Relaxed structures: P21/m V2O5(001) on P42/nmc ZrO2(101)

1 cell of V2O5(001) on 1 of ZrO2(101), with [010] along [010]; the film is strained by +1.3% and +1.2% in the plane and +0.0% along its normal. The learned potential PET-MAD placed the film on the substrate, for up to three pairs of terminations. DFT then relaxed up to 6 Å on each side of the interface, with the rest of the substrate held and the rest of the film rigid, and the same atoms of each slab alone.

The strained slab of P21/m V2O5(001) alone (30 O and 12 V atoms), relaxed in r2SCAN+rVV10:
42
Lattice="3.5958 0 0 0 6.3232 0 0 0 34.56" pbc="T T F"
O 1.788 1.235 6.852
O 1.789 3.487 8.213
V 1.789 1.643 8.354
O 3.586 1.608 8.942
O 1.788 6.022 9.066
V 1.787 4.494 9.624
O 3.586 4.188 10.062
O 1.788 2.282 10.546
V 3.585 1.967 10.984
O 3.586 0.439 11.541
O 1.789 4.861 11.671
V 3.587 4.824 12.255
O 3.587 2.987 12.385
O 1.79 1.312 13.774
O 3.588 5.181 13.776
O 1.788 3.455 15.2
V 1.789 1.645 15.314
O 3.587 1.569 15.919
O 1.789 5.977 15.96
V 1.786 4.505 16.61
O 3.587 4.221 17.034
O 1.788 2.241 17.506
V 3.588 1.952 17.934
O 3.587 0.483 18.585
O 1.79 4.888 18.625
V 3.588 4.809 19.23
O 3.587 3 19.345
O 1.79 1.275 20.768
O 3.588 5.143 20.77
O 1.788 3.417 22.195
V 1.79 1.61 22.297
O 3.582 1.545 22.895
O 1.783 5.977 23.016
V 1.779 4.465 23.592
O 3.583 4.149 23.994
O 1.782 2.199 24.521
V 3.575 1.89 24.934
O 3.577 0.379 25.511
O 1.788 4.802 25.611
V 0.003 4.74 26.215
O 3.582 2.919 26.344
O 0.009 5.146 27.717
